Relaxed structures: Fm-3m LaH2(111) on C2/m Al2O3(100)

6 cells of LaH2(111) on 5 of Al2O3(100), with [10-1] along [02-1]; the film is strained by +1.7% and −3.5% in the plane and +0.4% along its normal. The learned potential PET-MAD placed the film on the substrate, for up to three pairs of terminations. DFT then relaxed up to 6 Å on each side of the interface, with the rest of the substrate held and the rest of the film rigid, and the same atoms of each slab alone.

The interface (80 Al, 48 H, 24 La and 120 O atoms), relaxed in r2SCAN+rVV10:
272
Lattice="-5.8057 5.6097 0 -8.7086 -5.6097 0 0 0 48" pbc="T T F"
O -7.257 -4.471 6.791
O -13.063 -1.299 6.815
O -10.161 -1.299 6.815
O -7.258 -1.299 6.815
O -4.355 -1.299 6.815
O -10.16 1.139 6.791
O -7.257 1.139 6.791
O -4.354 1.139 6.791
O -1.451 1.139 6.791
O -7.258 4.311 6.815
Al -11.611 -0.076 7.049
Al -8.708 -0.076 7.049
Al -5.805 -0.076 7.049
Al -2.902 -0.076 7.049
Al -5.805 5.534 7.049
Al -10.159 -2.891 7.629
Al -7.256 -2.891 7.629
Al -10.159 2.719 7.629
Al -7.256 2.719 7.629
Al -4.353 2.719 7.629
O -8.708 -2.907 8.644
O -5.805 -2.907 8.644
O -8.708 2.703 8.644
O -5.805 2.703 8.644
O -2.902 2.703 8.644
O -11.611 -0.051 8.868
O -8.708 -0.051 8.868
O -5.805 -0.051 8.868
O -2.902 -0.051 8.868
O -5.805 5.559 8.868
Al -13.062 -0.087 9.835
Al -10.159 -0.087 9.835
Al -7.256 -0.087 9.835
Al -4.354 -0.087 9.835
Al -1.451 -0.087 9.835
Al -8.708 -2.812 10.526
Al -5.805 -2.812 10.526
Al -8.708 2.798 10.526
Al -5.805 2.798 10.526
Al -2.902 2.798 10.526
O -10.159 -1.645 10.618
O -7.256 -1.645 10.618
O -4.354 -1.645 10.618
O -7.256 3.965 10.618
O -4.354 3.965 10.618
O -10.159 -4.156 10.724
O -7.256 -4.156 10.724
O -10.159 1.454 10.724
O -7.256 1.454 10.724
O -4.353 1.454 10.724
O -8.709 -2.974 12.472
O -5.806 -2.974 12.472
O -8.709 2.636 12.472
O -5.806 2.636 12.472
O -2.903 2.636 12.472
O -8.709 -5.504 12.6
Al -7.257 -4.326 12.642
O -11.611 0.106 12.6
O -8.709 0.106 12.6
O -5.806 0.106 12.6
O -2.903 0.106 12.6
Al -10.16 1.284 12.642
Al -7.257 1.284 12.642
Al -4.354 1.284 12.642
Al -1.451 1.284 12.642
Al -11.611 -1.447 13.41
Al -8.709 -1.447 13.41
Al -5.806 -1.447 13.41
Al -2.903 -1.448 13.41
Al -5.806 4.162 13.41
O -10.16 -1.497 14.392
O -7.257 -1.497 14.392
O -4.354 -1.497 14.392
O -7.257 4.113 14.392
O -4.354 4.113 14.392
O -10.16 -4.204 14.5
O -7.257 -4.204 14.5
O -10.16 1.406 14.5
O -7.257 1.406 14.5
O -4.354 1.406 14.5
Al -8.709 -4.253 15.482
Al -11.611 1.357 15.482
Al -8.709 1.357 15.482
Al -5.806 1.357 15.482
Al -2.903 1.357 15.482
Al -13.063 -1.375 16.25
Al -10.16 -1.375 16.25
Al -7.257 -1.375 16.25
Al -4.354 -1.375 16.25
O -11.611 -0.197 16.292
O -8.709 -0.197 16.292
O -5.806 -0.197 16.292
O -2.903 -0.197 16.292
Al -7.257 4.235 16.25
O -5.806 5.413 16.292
O -11.611 -2.727 16.42
O -8.709 -2.727 16.42
O -5.806 -2.727 16.42
O -8.709 2.883 16.42
O -5.806 2.883 16.42
O -10.16 -1.549 18.174
O -7.257 -1.549 18.174
O -4.354 -1.549 18.174
O -7.257 4.061 18.174
O -4.354 4.061 18.174
O -10.16 -4.079 18.302
O -7.257 -4.079 18.302
Al -8.709 -2.901 18.344
Al -5.806 -2.901 18.344
O -10.16 1.531 18.302
O -7.257 1.531 18.302
O -4.354 1.531 18.302
Al -8.709 2.709 18.344
Al -5.806 2.709 18.344
Al -2.903 2.709 18.344
Al -13.063 -0.022 19.112
Al -10.16 -0.022 19.112
Al -7.257 -0.022 19.112
Al -4.354 -0.022 19.112
Al -1.451 -0.022 19.112
O -11.611 -0.072 20.093
O -8.709 -0.072 20.093
O -5.806 -0.072 20.093
O -2.903 -0.072 20.093
O -5.806 5.538 20.093
O -11.611 -2.778 20.202
O -8.709 -2.779 20.202
O -5.806 -2.779 20.202
O -8.709 2.831 20.202
O -5.806 2.831 20.202
Al -10.16 -2.828 21.184
Al -7.257 -2.828 21.184
Al -10.16 2.782 21.184
Al -7.257 2.782 21.184
Al -4.354 2.782 21.184
Al -8.709 -5.559 21.952
O -7.257 -4.381 21.994
Al -11.611 0.05 21.952
Al -8.709 0.05 21.952
Al -5.806 0.05 21.952
Al -2.903 0.05 21.952
O -10.16 1.228 21.994
O -7.257 1.228 21.994
O -4.354 1.228 21.994
O -1.451 1.228 21.994
O -13.063 -1.302 22.122
O -10.16 -1.302 22.122
O -7.257 -1.302 22.122
O -4.354 -1.302 22.122
O -7.257 4.308 22.122
O -11.606 -2.619 23.949
O -2.912 -0.153 23.858
O -11.602 -0.099 23.9
O -8.708 -0.107 23.91
O -5.824 -0.136 23.884
O -5.788 5.484 23.866
O -5.815 -2.667 24.032
O -8.688 -2.629 23.995
O -8.723 2.932 24.029
O -5.817 2.956 23.973
Al -7.266 4.116 24.036
Al -4.355 4.143 24.042
Al -10.15 -1.455 24.058
Al -7.25 -1.468 24.085
Al -4.369 -1.5 24.065
Al -2.91 1.418 24.682
Al -8.657 -4.194 24.764
Al -5.848 1.407 24.783
Al -11.605 1.407 24.887
Al -8.721 1.4 24.892
O -1.454 1.387 25.637
O -4.349 1.393 25.67
O -7.271 -4.235 25.841
O -7.245 1.372 25.848
O -13.053 -1.369 25.903
O -10.147 -1.367 25.929
O -4.39 -1.398 25.938
O -10.166 1.379 25.896
O -7.253 4.223 25.882
O -7.253 -1.377 25.991
Al -11.604 -1.387 26.906
Al -2.902 -1.391 26.868
Al -5.809 4.209 26.875
Al -8.72 -1.414 26.967
Al -5.804 -1.397 27.004
Al -1.479 1.381 27.409
Al -4.31 1.426 27.464
O -2.89 0.195 27.651
Al -7.212 1.414 27.744
O -2.896 2.633 27.714
O -8.81 -5.484 27.769
Al -7.324 -4.247 27.751
O -8.808 -3.003 27.785
O -5.687 0.199 27.817
Al -10.163 1.415 27.79
O -8.649 2.725 27.816
O -5.71 2.689 27.779
O -5.853 -2.959 27.885
O -11.669 0.097 27.878
O -8.714 0.123 27.881
H -7.507 -4.403 29.549
H -7.198 1.437 29.469
H -9.997 1.593 29.541
H -6.773 -0.989 29.949
H -10.508 -1.783 29.983
H -2.875 0.069 30.259
La -12.695 -1.13 30.493
La -8.877 -0.24 30.62
La -8.058 3.431 30.553
La -9.916 -3.942 30.729
La -6.015 -3.019 30.718
La -5.176 0.578 30.673
H -6.314 4.971 31.219
H -3.467 2.29 31.31
H -8.232 -2.401 31.415
H -4.33 -1.501 31.433
H -11.148 0.339 31.383
H -7.319 1.341 31.535
H -12.772 -1.189 32.876
H -7.939 3.499 32.944
H -9.889 -4.002 33.024
H -8.904 -0.26 33.021
H -5.023 0.686 33.027
H -5.998 -3.058 33.084
La -11.121 0.356 33.818
La -7.264 1.31 33.85
La -3.386 2.264 33.823
La -6.266 5.035 33.782
La -8.219 -2.429 33.854
La -4.338 -1.498 33.855
H -7.52 -4.61 34.668
H -10.422 -1.805 34.668
H -6.552 -0.87 34.668
H -2.682 0.065 34.668
H -9.455 1.935 34.668
H -5.584 2.87 34.668
H -8.228 -2.427 36.284
H -4.358 -1.492 36.284
H -11.131 0.378 36.284
H -7.261 1.313 36.284
H -3.39 2.248 36.284
H -6.293 5.053 36.284
La -7.537 -4.609 37.116
La -10.439 -1.804 37.116
La -6.569 -0.869 37.116
La -2.699 0.066 37.116
La -9.472 1.936 37.116
La -5.601 2.871 37.116
H -9.752 -3.986 37.98
H -5.882 -3.051 37.98
H -12.655 -1.181 37.98
H -8.785 -0.246 37.98
H -4.914 0.689 37.98
H -7.817 3.494 37.98
H -7.51 -4.607 39.577
H -10.413 -1.802 39.577
H -6.543 -0.867 39.577
H -2.672 0.068 39.577
H -9.446 1.938 39.577
H -5.575 2.873 39.577
La -9.735 -3.985 40.32
La -5.864 -3.05 40.32
La -12.637 -1.18 40.32
La -8.767 -0.245 40.32
La -4.896 0.69 40.32
La -7.799 3.494 40.32
H -8.084 -2.425 41.235
H -4.213 -1.49 41.235
H -10.987 0.38 41.235
H -7.116 1.315 41.235
H -3.246 2.25 41.235
H -6.149 5.055 41.235

The strained slab of Fm-3m LaH2(111) alone (48 H and 24 La atoms), relaxed in r2SCAN+rVV10:
72
Lattice="-5.8057 5.6097 0 -8.7086 -5.6097 0 0 0 25.6" pbc="T T F"
H -7.704 -4.635 7.034
H -10.607 -1.831 7.034
H -6.737 -0.895 7.034
H -2.866 0.039 7.034
H -9.639 1.909 7.034
H -5.769 2.844 7.034
La -9.924 -4.011 7.976
La -6.053 -3.076 7.976
La -12.827 -1.206 7.976
La -8.956 -0.271 7.976
La -5.086 0.664 7.976
La -7.988 3.469 7.976
H -8.267 -2.45 8.702
H -4.396 -1.515 8.702
H -11.169 0.355 8.702
H -7.299 1.29 8.702
H -3.428 2.225 8.702
H -6.331 5.03 8.702
H -9.899 -4.011 10.31
H -6.028 -3.077 10.31
H -12.801 -1.207 10.31
H -8.931 -0.272 10.31
H -5.06 0.663 10.31
H -7.963 3.468 10.31
La -8.244 -2.451 11.151
La -4.374 -1.516 11.151
La -11.147 0.354 11.151
La -7.277 1.289 11.151
La -3.406 2.224 11.151
La -6.309 5.028 11.151
H -7.549 -4.63 11.987
H -10.451 -1.825 11.987
H -6.581 -0.89 11.987
H -2.711 0.045 11.987
H -9.484 1.915 11.987
H -5.613 2.85 11.987
H -8.257 -2.446 13.603
H -4.387 -1.512 13.603
H -11.16 0.358 13.603
H -7.29 1.293 13.603
H -3.419 2.228 13.603
H -6.322 5.033 13.603
La -7.566 -4.629 14.435
La -10.469 -1.824 14.435
La -6.598 -0.889 14.435
La -2.728 0.046 14.435
La -9.501 1.916 14.435
La -5.63 2.851 14.435
H -9.781 -4.006 15.3
H -5.911 -3.071 15.3
H -12.684 -1.201 15.3
H -8.814 -0.266 15.3
H -4.943 0.669 15.3
H -7.846 3.474 15.3
H -7.539 -4.626 16.896
H -10.442 -1.821 16.896
H -6.572 -0.886 16.896
H -2.701 0.049 16.896
H -9.475 1.919 16.896
H -5.604 2.853 16.896
La -9.764 -4.005 17.64
La -5.893 -3.07 17.64
La -12.666 -1.2 17.64
La -8.796 -0.265 17.64
La -4.925 0.67 17.64
La -7.828 3.475 17.64
H -8.113 -2.444 18.554
H -4.242 -1.509 18.554
H -11.016 0.36 18.554
H -7.145 1.295 18.554
H -3.275 2.23 18.554
H -6.178 5.035 18.554
